Relaxed surfaces of SnSbY2Te3 (R3m)

Miller indices refer to the conventional cell with roughly a = 4.3 Å, c = 42.5 Å. A slab's termination, or an adsorbate's site, needn't be the most stable one. Unless it was free, the lattice is the bulk crystal's, which may come from another functional.

A (0001) slab (1 Sb, 1 Sn, 3 Te and 2 Y atoms), relaxed in r2SCAN+rVV10 with the first 3 atoms held:
7
Lattice="4.3273 0 0 -2.1637 3.7476 0 0 0 26.304" pbc="T T F"
Te 2.164 1.249 11.232
Sn 0 0 13.368
Sb 0 2.498 14.997
Te 0 0 7.637
Y 0 2.498 9.275
Y 2.164 1.249 17.059
Te 0 0 18.669
